Relaxed point defects in KMgBi (P63/mmc)

Each is one defect in a periodic cell, named by the atoms that it adds and removes. Nearby atoms may have rearranged, and its site needn't be the most stable one. Unless it was free, the lattice is the bulk crystal's, which may come from another functional.

One Mg vacancy (Bi24K24Mg23, net moment 2 μB), relaxed in r2SCAN:
71
Lattice="0 0 10.4854 14.7523 8.5173 0 -14.7523 8.5173 0" pbc="T T T"
K -7.36 4.258 0.018
K 7.36 4.258 0.018
K -9.837 8.519 0.018
K -4.909 8.504 0.018
K 0 8.514 0.018
K 4.909 8.504 0.018
K 9.837 8.519 0.018
K -2.452 12.79 0.018
K 2.452 12.79 0.018
Mg -2.457 1.42 2.621
Mg 2.457 1.42 2.621
Bi 0 2.839 2.621
Mg -9.83 5.681 2.621
Mg -4.89 5.663 2.621
Mg 0 5.676 2.621
Mg 4.89 5.663 2.621
Mg 9.83 5.681 2.621
Bi -12.289 7.103 2.621
Bi -7.361 7.089 2.621
Bi -2.452 7.099 2.621
Bi 2.452 7.099 2.621
Bi 7.361 7.089 2.621
Bi 12.289 7.103 2.621
Mg -7.376 9.931 2.621
Mg -2.454 9.94 2.621
Mg 2.454 9.94 2.621
Mg 7.376 9.931 2.621
Bi -9.838 11.35 2.621
Bi 9.838 11.35 2.621
Bi -4.917 11.356 2.621
Bi 0 11.374 2.621
Bi 4.917 11.356 2.621
Mg 0 14.227 2.621
K -7.36 4.258 5.225
K 7.36 4.258 5.225
K -9.837 8.519 5.225
K -4.909 8.504 5.225
K 0 8.514 5.225
K 4.909 8.504 5.225
K 9.837 8.519 5.225
K -2.452 12.79 5.225
K 2.452 12.79 5.225
K 0 0.123 5.31
K -2.352 4.197 5.31
K 2.352 4.197 5.31
Bi -2.454 1.422 7.864
Bi 2.454 1.422 7.864
Mg -4.911 2.85 7.864
Mg 4.911 2.85 7.864
Bi -9.833 5.683 7.864
Bi -4.924 5.682 7.864
Bi 0 5.673 7.864
Bi 4.924 5.682 7.864
Bi 9.833 5.683 7.864
Mg -7.374 7.097 7.864
Mg -2.465 7.086 7.864
Mg 2.465 7.086 7.864
Mg 7.374 7.097 7.864
Bi -7.38 9.933 7.864
Bi -2.454 9.936 7.864
Bi 2.454 9.936 7.864
Bi 7.38 9.933 7.864
Mg -4.917 11.356 7.864
Mg 0 11.359 7.864
Mg 4.917 11.356 7.864
Bi 0 14.188 7.864
Mg -2.446 15.615 7.864
Mg 2.446 15.615 7.864
K 0 0.123 10.418
K -2.352 4.197 10.418
K 2.352 4.197 10.418
